Relaxed crystal structures

Si15CS32 (I-4), relaxed in B3LYP:
{"group": "I-4", "cell": {"a": 11.375, "c": 17.407}, "sites": [["Si", "2a", 0, 0, 0], ["Si", "4f", 0, 0.5, 0.0015], ["Si", "8g", 0.0006, 0.2514, 0.8763], ["Si", "8g", 0.0066, 0.7596, 0.3788], ["Si", "8g", 0.2447, 0.7502, 0.7478], ["C", "2b", 0, 0, 0.5], ["S", "8g", 0.0902, 0.1078, 0.4442], ["S", "8g", 0.1047, 0.1251, 0.9378], ["S", "8g", 0.1047, 0.6253, 0.9395], ["S", "8g", 0.1061, 0.6261, 0.4374], ["S", "8g", 0.1222, 0.8538, 0.8124], ["S", "8g", 0.1241, 0.3584, 0.8145], ["S", "8g", 0.1258, 0.3425, 0.3201], ["S", "8g", 0.1303, 0.8556, 0.31]]}

SnSi15S32 (I-4), relaxed in B3LYP:
{"group": "I-4", "cell": {"a": 11.492, "c": 17.745}, "sites": [["Sn", "2a", 0, 0, 0], ["Si", "2b", 0, 0, 0.5], ["Si", "4f", 0, 0.5, 0.0008], ["Si", "8g", 0.0015, 0.249, 0.374], ["Si", "8g", 0.0063, 0.7432, 0.8724], ["Si", "8g", 0.2454, 0.2485, 0.7519], ["S", "8g", 0.0992, 0.3753, 0.9372], ["S", "8g", 0.1003, 0.8749, 0.4371], ["S", "8g", 0.1011, 0.3754, 0.4362], ["S", "8g", 0.117, 0.8611, 0.9306], ["S", "8g", 0.119, 0.1495, 0.8143], ["S", "8g", 0.1234, 0.6523, 0.3098], ["S", "8g", 0.1267, 0.6403, 0.8079], ["S", "8g", 0.129, 0.1488, 0.3132]]}

ZrSi15S32 (I-4), relaxed in B3LYP:
{"group": "I-4", "cell": {"a": 11.513, "c": 17.778}, "sites": [["Zr", "2a", 0, 0, 0], ["Si", "2b", 0, 0, 0.5], ["Si", "4f", 0, 0.5, 0.001], ["Si", "8g", 0.0015, 0.2487, 0.3738], ["Si", "8g", 0.0083, 0.7408, 0.8717], ["Si", "8g", 0.244, 0.2484, 0.7524], ["S", "8g", 0.0981, 0.3759, 0.9369], ["S", "8g", 0.1004, 0.3756, 0.4359], ["S", "8g", 0.0998, 0.8748, 0.4371], ["S", "8g", 0.1152, 0.8584, 0.9319], ["S", "8g", 0.1175, 0.1503, 0.8151], ["S", "8g", 0.1238, 0.6538, 0.3094], ["S", "8g", 0.126, 0.6383, 0.8056], ["S", "8g", 0.1297, 0.1495, 0.3134]]}

TiSi15S32 (I-4), relaxed in B3LYP:
{"group": "I-4", "cell": {"a": 11.454, "c": 17.756}, "sites": [["Ti", "2a", 0, 0, 0], ["Si", "2b", 0, 0, 0.5], ["Si", "4f", 0, 0.5, 0.0007], ["Si", "8g", 0.0004, 0.2493, 0.3744], ["Si", "8g", 0.0035, 0.7446, 0.8728], ["Si", "8g", 0.2472, 0.2498, 0.751], ["S", "8g", 0.1008, 0.3755, 0.9375], ["S", "8g", 0.1017, 0.3752, 0.4366], ["S", "8g", 0.1016, 0.875, 0.4374], ["S", "8g", 0.1068, 0.8665, 0.9344], ["S", "8g", 0.1222, 0.1491, 0.8137], ["S", "8g", 0.1246, 0.6419, 0.8083], ["S", "8g", 0.1253, 0.6503, 0.3115], ["S", "8g", 0.1266, 0.148, 0.3126]]}

Si16TeS31 (C2), relaxed in B3LYP:
{"group": "C2", "cell": {"a": 21.017, "b": 11.469, "c": 11.54, "beta": 122.66}, "sites": [["Si", "4c", 0.0622, 0, 0.6846], ["Si", "4c", 0.0628, 0.4982, 0.6871], ["Si", "4c", 0.0626, 0.4991, 0.1887], ["Si", "4c", 0.0679, 0.0011, 0.2039], ["Si", "4c", 0.1865, 0.7491, 0.3107], ["Si", "4c", 0.1871, 0.7495, 0.8116], ["Si", "4c", 0.1886, 0.2485, 0.8142], ["Si", "4c", 0.1909, 0.2498, 0.3205], ["Te", "2a", 0, 0.1313, 0], ["S", "2a", 0, 0.5981, 0], ["S", "2b", 0, 0.103, 0.5], ["S", "2b", 0, 0.5986, 0.5], ["S", "4c", 0.0001, 0.3965, 0.7498], ["S", "4c", 0.0032, 0.8975, 0.2604], ["S", "4c", 0.1228, 0.6257, 0.3496], ["S", "4c", 0.1236, 0.6246, 0.8489], ["S", "4c", 0.125, 0.1229, 0.8499], ["S", "4c", 0.1252, 0.8762, 0.152], ["S", "4c", 0.1262, 0.8749, 0.6488], ["S", "4c", 0.1269, 0.3736, 0.6511], ["S", "4c", 0.1291, 0.3757, 0.1573], ["S", "4c", 0.133, 0.1237, 0.3693], ["S", "4c", 0.2472, 0.8522, 0.4954], ["S", "4c", 0.2483, 0.6468, 0.2471], ["S", "4c", 0.2488, 0.6479, 0.747], ["S", "4c", 0.2498, 0.8497, 0.999]]}

GeSi15S32 (I-4), relaxed in B3LYP:
{"group": "I-4", "cell": {"a": 11.451, "c": 17.644}, "sites": [["Ge", "2a", 0, 0, 0], ["Si", "2b", 0, 0, 0.5], ["Si", "4f", 0, 0.5, 0.0002], ["Si", "8g", 0.0003, 0.2497, 0.3748], ["Si", "8g", 0.0018, 0.7478, 0.874], ["Si", "8g", 0.2488, 0.2495, 0.7507], ["S", "8g", 0.1021, 0.3751, 0.4372], ["S", "8g", 0.1017, 0.3752, 0.9373], ["S", "8g", 0.102, 0.875, 0.4374], ["S", "8g", 0.1079, 0.8702, 0.9347], ["S", "8g", 0.1234, 0.1479, 0.8131], ["S", "8g", 0.1247, 0.6488, 0.3118], ["S", "8g", 0.126, 0.1478, 0.3127], ["S", "8g", 0.1256, 0.6452, 0.811]]}

Si16SeS31 (C2), relaxed in B3LYP:
{"group": "C2", "cell": {"a": 20.996, "b": 11.442, "c": 11.47, "beta": 122.89}, "sites": [["Si", "4c", 0.0625, 0.0001, 0.1878], ["Si", "4c", 0.0624, 0.5007, 0.6864], ["Si", "4c", 0.0626, 0, 0.6873], ["Si", "4c", 0.0646, 0.5012, 0.1941], ["Si", "4c", 0.1871, 0.2503, 0.3118], ["Si", "4c", 0.1874, 0.2505, 0.8121], ["Si", "4c", 0.1879, 0.7501, 0.8132], ["Si", "4c", 0.1887, 0.7505, 0.3155], ["Se", "2a", 0, 0.6156, 0], ["S", "2a", 0, 0.1016, 0], ["S", "2b", 0, 0.1019, 0.5], ["S", "2b", 0, 0.6036, 0.5], ["S", "4c", 0.0001, 0.8975, 0.7499], ["S", "4c", 0.0011, 0.398, 0.2538], ["S", "4c", 0.1243, 0.1256, 0.3516], ["S", "4c", 0.1245, 0.1256, 0.8513], ["S", "4c", 0.125, 0.3762, 0.149], ["S", "4c", 0.1254, 0.3756, 0.6478], ["S", "4c", 0.125, 0.6249, 0.8518], ["S", "4c", 0.1261, 0.8751, 0.1504], ["S", "4c", 0.1257, 0.8752, 0.6487], ["S", "4c", 0.1282, 0.6251, 0.3596], ["S", "4c", 0.2492, 0.1478, 0.2487], ["S", "4c", 0.2489, 0.3532, 0.4983], ["S", "4c", 0.2495, 0.148, 0.7488], ["S", "4c", 0.2499, 0.3523, 0.9996]]}

Si16OS31 (C2), relaxed in B3LYP:
{"group": "C2", "cell": {"a": 20.785, "b": 11.457, "c": 11.34, "beta": 122.62}, "sites": [["Si", "4c", 0.056, 0, 0.9471], ["Si", "4c", 0.0616, 0.4926, 0.4353], ["Si", "4c", 0.0619, 0.9965, 0.4335], ["Si", "4c", 0.0635, 0.4901, 0.9404], ["Si", "4c", 0.1827, 0.7431, 0.0661], ["Si", "4c", 0.1849, 0.7447, 0.5606], ["Si", "4c", 0.1878, 0.2449, 0.5607], ["Si", "4c", 0.1913, 0.2442, 0.0646], ["O", "2a", 0, 0.9564, 0], ["S", "2a", 0, 0.385, 0], ["S", "2b", 0, 0.3883, 0.5], ["S", "2b", 0, 0.8949, 0.5], ["S", "4c", 0.0013, 0.0989, 0.2448], ["S", "4c", 0.0018, 0.5939, 0.7534], ["S", "4c", 0.1103, 0.864, 0.9012], ["S", "4c", 0.1216, 0.6192, 0.5997], ["S", "4c", 0.1241, 0.1206, 0.6003], ["S", "4c", 0.1241, 0.6127, 0.1097], ["S", "4c", 0.1239, 0.8691, 0.3936], ["S", "4c", 0.1262, 0.3702, 0.3957], ["S", "4c", 0.1278, 0.3683, 0.899], ["S", "4c", 0.1296, 0.1214, 0.1104], ["S", "4c", 0.2445, 0.6432, 0.9972], ["S", "4c", 0.2452, 0.8477, 0.7482], ["S", "4c", 0.2481, 0.8472, 0.2513], ["S", "4c", 0.2493, 0.6414, 0.5013]]}
